Relaxed structures from a DFT study of GaMe3 adsorbed on bare bixbyite Y2O3(111)

They can include metastable forms and reference structures, such as a clean host or a free molecule. Learned potentials proposed many of the starting structures, and made any amorphous part.

A slab (C3GaH9O72Y48), relaxed in r2SCAN+rVV10 with the first 40 atoms held:
133
Lattice="14.9658 0 0 -7.4829 12.9608 0 0 0 29" pbc="T T F"
O -0.028 6.558 5
O -1.793 9.699 5
O 1.81 9.658 5.001
O 3.585 6.307 5.317
O -3.818 6.697 5.316
O 0.222 12.912 5.317
O 9.199 3.11 5.449
O 7.665 6.412 5.45
O 10.955 0.029 5.457
O 5.573 3.434 5.451
O 2.027 3.454 5.459
O 9.457 9.473 5.458
Y 7.277 2.026 5.811
Y 9.565 5.29 5.811
Y 5.596 5.64 5.811
Y -0.003 8.639 5.75
Y -1.866 5.791 5.893
Y 3.393 8.45 5.894
Y -1.538 11.675 5.894
Y 11.103 2.109 6.04
Y 3.754 2.286 6.041
Y 1.62 5.535 6.039
Y 7.582 8.562 6.041
Y -3.504 8.785 6.039
Y 1.873 11.597 6.039
Y 0.318 2.337 6.259
Y -5.621 11.512 6.259
Y 5.294 12.068 6.259
O 1.976 0.774 6.368
O 13.301 1.325 6.368
O 7.161 10.857 6.368
O 5.379 0.816 6.641
O 11.563 4.25 6.64
O 5.496 7.889 6.642
O -0.355 4.382 6.806
O 3.86 10.463 6.805
O -3.515 11.072 6.805
O -1.696 7.598 7.076
O 1.743 7.694 7.076
O -0.058 10.624 7.076
O 7.551 2.278 7.978
O 5.68 5.27 7.976
O 9.206 5.397 7.978
O 10.997 1.899 8.214
O 3.625 2.481 8.214
O 7.818 8.575 8.212
O 0.289 2.114 8.441
O 2.007 5.123 8.359
O -4.048 8.651 8.358
O -5.804 11.649 8.439
O 2.033 12.136 8.356
O 5.507 12.159 8.44
Y 2.134 0.875 8.835
Y 5.576 1.334 8.81
Y 13.133 1.413 8.826
Y 11.009 4.166 8.814
Y 5.849 7.456 8.807
Y 7.172 10.668 8.838
Y -0.001 4.33 9.022
Y 7.477 4.316 9.016
Y -3.745 10.792 9.021
Y 3.737 10.801 9.016
Y 9.108 1.179 9.223
Y 3.949 4.474 9.223
Y 1.832 7.228 9.199
Y 9.38 7.296 9.214
Y -2.137 7.75 9.209
Y 0.303 10.926 9.2
O -0.283 6.526 9.595
O 1.976 9.45 9.591
O -1.689 9.948 9.601
O -2.012 3.511 9.687
O 5.444 9.464 9.677
O -3.444 12.94 9.68
O 7.141 0.062 9.821
O 11.326 6.152 9.838
O 3.974 6.732 9.818
O 9.278 3.358 10.05
O 5.75 3.233 10.056
O 7.402 6.354 10.051
O 13.214 0.945 10.959
O 1.685 1.043 10.961
O 7.539 10.969 10.966
O -3.977 10.513 11.238
O 3.617 11.136 11.23
O 0.319 4.269 11.257
O 9.463 0.746 11.395
O 3.383 4.382 11.391
O 9.56 7.831 11.379
O 1.678 7.319 11.604
O -1.966 7.84 11.623
O 0.312 10.734 11.668
Y -0.282 6.333 11.802
Y 2.183 9.53 11.773
Y -1.868 10.072 11.783
Y 7.377 0.069 11.994
Y -1.622 3.064 11.972
Y 11.15 6.426 12.019
Y 3.851 6.526 11.989
Y 5.601 9.997 11.994
Y -3.985 12.809 11.995
Y 11.561 0.183 12.144
Y 1.857 2.847 12.148
Y 9.359 2.997 12.215
Y 5.39 3.341 12.223
Y 7.661 6.608 12.217
Y 9.014 9.919 12.163
Y 7.482 12.949 12.285
O 7.291 2.222 12.579
O 9.371 5.204 12.555
O 5.752 5.519 12.58
O 4.003 8.604 12.571
O -1.982 12.119 12.568
O 3.804 1.938 12.72
O 11.377 2.337 12.709
O -2.058 5.167 12.66
O 7.246 8.681 12.717
O 0.01 2.071 13.03
O -5.697 11.901 13.037
O 5.664 11.938 13.031
H -0.075 7.691 14.055
H -3.344 8.008 14.059
H 0.744 6.128 14.291
Ga -1.94 5.731 14.515
C -0.147 6.716 14.563
H 10.507 6.699 14.582
C -3.443 7.104 14.684
H -1.254 3.425 15.393
H 11.964 3.627 15.492
C -2.047 4.134 15.646
H -0.002 6.946 15.621
H -3.388 7.472 15.711
H -1.955 4.376 16.707

A slab (C3GaH9O72Y48), relaxed in r2SCAN+rVV10 with the first 40 atoms held:
133
Lattice="14.9658 0 0 -7.4829 12.9608 0 0 0 29" pbc="T T F"
O -0.028 6.558 5
O -1.793 9.699 5
O 1.81 9.658 5.001
O 3.585 6.307 5.317
O -3.818 6.697 5.316
O 0.222 12.912 5.317
O 9.199 3.11 5.449
O 7.665 6.412 5.45
O 10.955 0.029 5.457
O 5.573 3.434 5.451
O 2.027 3.454 5.459
O 9.457 9.473 5.458
Y 7.277 2.026 5.811
Y 9.565 5.29 5.811
Y 5.596 5.64 5.811
Y -0.003 8.639 5.75
Y -1.866 5.791 5.893
Y 3.393 8.45 5.894
Y -1.538 11.675 5.894
Y 11.103 2.109 6.04
Y 3.754 2.286 6.041
Y 1.62 5.535 6.039
Y 7.582 8.562 6.041
Y -3.504 8.785 6.039
Y 1.873 11.597 6.039
Y 0.318 2.337 6.259
Y -5.621 11.512 6.259
Y 5.294 12.068 6.259
O 1.976 0.774 6.368
O 13.301 1.325 6.368
O 7.161 10.857 6.368
O 5.379 0.816 6.641
O 11.563 4.25 6.64
O 5.496 7.889 6.642
O -0.355 4.382 6.806
O 3.86 10.463 6.805
O -3.515 11.072 6.805
O -1.696 7.598 7.076
O 1.743 7.694 7.076
O -0.058 10.624 7.076
O 7.546 2.285 7.974
O 5.677 5.275 7.975
O 9.209 5.405 7.975
O 10.999 1.898 8.214
O 3.624 2.482 8.213
O 7.819 8.575 8.213
O 0.286 2.107 8.443
O 2.003 5.13 8.357
O -4.049 8.656 8.357
O -5.804 11.649 8.44
O 2.034 12.134 8.356
O 5.508 12.153 8.437
Y 2.136 0.877 8.83
Y 5.58 1.335 8.815
Y 11.013 4.161 8.809
Y 5.849 7.452 8.806
Y 7.172 10.67 8.827
Y 13.13 1.403 8.854
Y -0.004 4.319 9.019
Y 7.478 4.322 9.01
Y -3.742 10.799 9.017
Y 3.738 10.805 9.018
Y 9.103 1.186 9.209
Y 3.946 4.475 9.219
Y 1.825 7.231 9.203
Y 9.384 7.299 9.224
Y -2.141 7.763 9.201
Y 0.306 10.933 9.207
O -0.295 6.529 9.598
O 1.982 9.448 9.606
O -1.688 9.95 9.593
O -2.012 3.502 9.683
O 5.45 9.461 9.675
O -3.445 12.945 9.678
O 7.144 0.064 9.833
O 11.335 6.153 9.821
O 3.962 6.735 9.815
O 5.752 3.238 10.05
O 9.274 3.375 10.042
O 7.406 6.358 10.052
O 13.198 0.914 10.987
O 1.685 1.042 10.96
O 7.515 10.99 10.964
O 0.35 4.26 11.23
O -3.974 10.531 11.231
O 3.652 11.139 11.232
O 9.468 0.768 11.354
O 3.394 4.38 11.384
O 9.581 7.83 11.39
O 0.315 10.734 11.647
O 1.658 7.322 11.674
O -1.983 7.866 11.665
Y -0.324 6.305 11.779
Y 2.192 9.541 11.788
Y -1.862 10.089 11.774
Y 7.41 0.064 12.024
Y -1.634 3.105 11.991
Y 11.206 6.358 11.995
Y 3.85 6.513 11.987
Y 5.608 9.971 11.959
Y -3.974 12.817 11.994
Y 1.862 2.854 12.143
Y 9.015 9.932 12.135
Y 11.476 0.205 12.175
Y 9.349 3.02 12.209
Y 5.399 3.341 12.218
Y 7.678 6.612 12.219
Y 0.015 0.027 12.255
O 4.025 8.593 12.524
O 7.295 2.222 12.573
O -2.034 5.187 12.571
O 9.38 5.216 12.578
O 5.76 5.521 12.572
O -1.969 12.131 12.567
O 3.809 1.942 12.713
O 11.359 2.364 12.681
O 7.253 8.693 12.7
O 0.022 2.08 13.026
O -5.702 11.91 13.023
O 5.687 11.923 13.128
H 2.323 11.726 13.71
H 10.052 0.417 14.345
C 2.861 12.323 14.47
H 4.538 9.299 14.893
Ga 4.887 11.884 14.909
H 12.98 1.39 15.357
H 2.421 12.026 15.426
C 5.014 10.024 15.558
H 6.062 9.735 15.666
C 13.137 0.449 15.891
H 14.214 0.322 16.024
H 4.547 9.938 16.543
H 12.689 0.548 16.883

A slab (C3GaH9O72Y48), relaxed in r2SCAN+rVV10 with the first 40 atoms held:
133
Lattice="14.9658 0 0 -7.4829 12.9608 0 0 0 29" pbc="T T F"
O -0.028 6.558 5
O -1.793 9.699 5
O 1.81 9.658 5.001
O 3.585 6.307 5.317
O -3.818 6.697 5.316
O 0.222 12.912 5.317
O 9.199 3.11 5.449
O 7.665 6.412 5.45
O 10.955 0.029 5.457
O 5.573 3.434 5.451
O 2.027 3.454 5.459
O 9.457 9.473 5.458
Y 7.277 2.026 5.811
Y 9.565 5.29 5.811
Y 5.596 5.64 5.811
Y -0.003 8.639 5.75
Y -1.866 5.791 5.893
Y 3.393 8.45 5.894
Y -1.538 11.675 5.894
Y 11.103 2.109 6.04
Y 3.754 2.286 6.041
Y 1.62 5.535 6.039
Y 7.582 8.562 6.041
Y -3.504 8.785 6.039
Y 1.873 11.597 6.039
Y 0.318 2.337 6.259
Y -5.621 11.512 6.259
Y 5.294 12.068 6.259
O 1.976 0.774 6.368
O 13.301 1.325 6.368
O 7.161 10.857 6.368
O 5.379 0.816 6.641
O 11.563 4.25 6.64
O 5.496 7.889 6.642
O -0.355 4.382 6.806
O 3.86 10.463 6.805
O -3.515 11.072 6.805
O -1.696 7.598 7.076
O 1.743 7.694 7.076
O -0.058 10.624 7.076
O 7.551 2.278 7.978
O 5.679 5.27 7.976
O 9.206 5.397 7.977
O 10.997 1.899 8.214
O 3.625 2.481 8.214
O 7.818 8.575 8.212
O 0.288 2.114 8.441
O 2.007 5.123 8.359
O -4.048 8.651 8.358
O -5.804 11.649 8.439
O 2.032 12.135 8.356
O 5.506 12.159 8.44
Y 2.134 0.875 8.835
Y 5.575 1.334 8.81
Y 13.133 1.413 8.826
Y 11.008 4.166 8.814
Y 5.849 7.456 8.807
Y 7.172 10.667 8.838
Y -0.002 4.33 9.022
Y 7.476 4.316 9.016
Y -3.746 10.792 9.022
Y 3.737 10.801 9.016
Y 9.107 1.179 9.223
Y 3.948 4.474 9.223
Y 1.831 7.228 9.199
Y 9.38 7.296 9.214
Y -2.137 7.75 9.209
Y 0.303 10.926 9.201
O -0.284 6.525 9.597
O 1.975 9.449 9.591
O -1.689 9.948 9.601
O -2.013 3.51 9.686
O 5.443 9.464 9.677
O -3.444 12.94 9.68
O 7.141 0.061 9.821
O 11.325 6.152 9.837
O 3.973 6.732 9.818
O 9.278 3.358 10.05
O 5.749 3.233 10.056
O 7.401 6.353 10.05
O 13.213 0.945 10.959
O 1.684 1.043 10.961
O 7.538 10.969 10.966
O -3.977 10.513 11.238
O 3.616 11.136 11.23
O 0.318 4.268 11.257
O 9.462 0.746 11.395
O 3.382 4.382 11.391
O 9.558 7.831 11.379
O 1.677 7.319 11.606
O -1.966 7.84 11.624
O 0.311 10.734 11.668
Y -0.283 6.332 11.803
Y 2.183 9.53 11.773
Y -1.868 10.072 11.783
Y 7.376 0.069 11.994
Y -1.623 3.064 11.971
Y 11.149 6.426 12.02
Y 3.85 6.526 11.99
Y 5.6 9.997 11.994
Y -3.986 12.809 11.995
Y 11.56 0.183 12.144
Y 1.855 2.846 12.148
Y 9.358 2.997 12.215
Y 5.389 3.341 12.223
Y 7.66 6.608 12.217
Y 9.013 9.919 12.163
Y 7.481 12.948 12.285
O 7.29 2.222 12.579
O 9.37 5.204 12.555
O 5.751 5.519 12.58
O 4.002 8.604 12.571
O -1.982 12.119 12.568
O 3.803 1.938 12.72
O 11.376 2.337 12.708
O -2.06 5.166 12.66
O 7.246 8.681 12.717
O 0.009 2.071 13.03
O -5.697 11.901 13.037
O 5.663 11.938 13.031
H -0.072 7.672 14.068
H -3.345 8.011 14.057
H 0.732 6.1 14.296
Ga -1.952 5.726 14.517
C -0.152 6.697 14.572
H 10.5 6.707 14.579
C -3.447 7.108 14.681
H -1.315 3.402 15.39
H 11.909 3.648 15.497
C -2.089 4.13 15.648
H -0.002 6.922 15.631
H -3.392 7.474 15.709
H -1.987 4.37 16.709
